Relaxed crystal structures

Li6NI2Cl (I4/m), relaxed in r2SCAN:
{"group": "I4/m", "cell": {"a": 6.402, "c": 9.1}, "sites": [["Li", "4e", 0, 0, 0.2116], ["Li", "8h", 0.1725, 0.2461, 0], ["N", "2a", 0, 0, 0], ["I", "4d", 0, 0.5, 0.25], ["Cl", "2b", 0, 0, 0.5]]}

Li4NCl (R-3m), relaxed in r2SCAN:
{"group": "R-3m", "cell": {"a": 3.625, "c": 19.712}, "sites": [["N", "3a", 0, 0, 0], ["Cl", "3b", 0, 0, 0.5], ["Li", "6c", 0, 0, 0.0966], ["Li", "6c", 0, 0, 0.3442]]}

Li7N2Cl (R-3m), relaxed in r2SCAN:
{"group": "R-3m", "cell": {"a": 3.615, "c": 31.309}, "sites": [["Li", "3a", 0, 0, 0], ["N", "6c", 0, 0, 0.0616], ["Li", "6c", 0, 0, 0.1224], ["Li", "6c", 0, 0, 0.4002], ["Li", "6c", 0, 0, 0.2779], ["Cl", "3b", 0, 0, 0.5]]}

Li3N (Fm-3m), relaxed in r2SCAN:
{"group": "Fm-3m", "cell": {"a": 4.963}, "sites": [["N", "4a", 0, 0, 0], ["Li", "4b", 0.5, 0.5, 0.5], ["Li", "8c", 0.25, 0.25, 0.25]]}

Li7N2Cl (R3m), relaxed in r2SCAN:
{"group": "R3m", "cell": {"a": 3.561, "c": 30.994}, "sites": [["Cl", "3a", 0, 0, 0], ["N", "3a", 0, 0, 0.7714], ["N", "3a", 0, 0, 0.2233], ["Li", "3a", 0, 0, 0.7088], ["Li", "3a", 0, 0, 0.0879], ["Li", "3a", 0, 0, 0.4466], ["Li", "3a", 0, 0, 0.1613], ["Li", "3a", 0, 0, 0.8813], ["Li", "3a", 0, 0, 0.561], ["Li", "3a", 0, 0, 0.2842]]}

Li7N2Cl (C2/m), relaxed in r2SCAN:
{"group": "C2/m", "cell": {"a": 20.898, "b": 3.508, "c": 6.283, "beta": 100.53}, "sites": [["N", "4i", 0.0857, 0, 0.8241], ["N", "4i", 0.5902, 0, 0.3246], ["Li", "4i", 0.1787, 0, 0.8677], ["Li", "4i", 0.6836, 0, 0.3922], ["Li", "4i", 0.0984, 0, 0.5032], ["Li", "4i", 0.5742, 0, -0.0123], ["Li", "4i", 0.112, 0, 0.1595], ["Li", "4i", 0.009, 0, 0.2412], ["Li", "4i", 0.5736, 0, 0.6494], ["Cl", "4i", 0.2455, 0, 0.2459]]}

Li7N2Cl (Cmcm), relaxed in r2SCAN:
{"group": "Cmcm", "cell": {"a": 11.17, "b": 6.239, "c": 6.317}, "sites": [["Cl", "4c", 0, 0.3299, 0.25], ["N", "8g", 0.3145, 0.3657, 0.25], ["Li", "4c", 0, 0.8718, 0.25], ["Li", "8g", 0.1671, 0.5509, 0.25], ["Li", "16h", 0.3304, 0.3391, 0.5685]]}

Li7N2Cl (C2/c), relaxed in r2SCAN:
{"group": "C2/c", "cell": {"a": 10.467, "b": 6.778, "c": 7.17, "beta": 114.2}, "sites": [["Cl", "4e", 0, 0.0641, 0.25], ["N", "8f", 0.3474, 0.0286, 0.2802], ["Li", "4e", 0, 0.6934, 0.25], ["Li", "8f", 0.2192, 0.2504, 0.2519], ["Li", "8f", 0.4597, 0.1071, 0.5769], ["Li", "8f", 0.2441, 0.0278, 0.9768]]}

Li7N2Cl (Cmcm), relaxed in r2SCAN:
{"group": "Cmcm", "cell": {"a": 3.48, "b": 20.482, "c": 6.308}, "sites": [["Li", "4c", 0, 0.0125, 0.25], ["N", "4c", 0, 0.5738, 0.25], ["N", "4c", 0, 0.9132, 0.25], ["Li", "4c", 0, 0.3463, 0.25], ["Li", "4c", 0, 0.6686, 0.25], ["Cl", "4c", 0, 0.2314, 0.25], ["Li", "8f", 0, 0.5551, 0.5747], ["Li", "8f", 0, 0.8929, 0.5597]]}
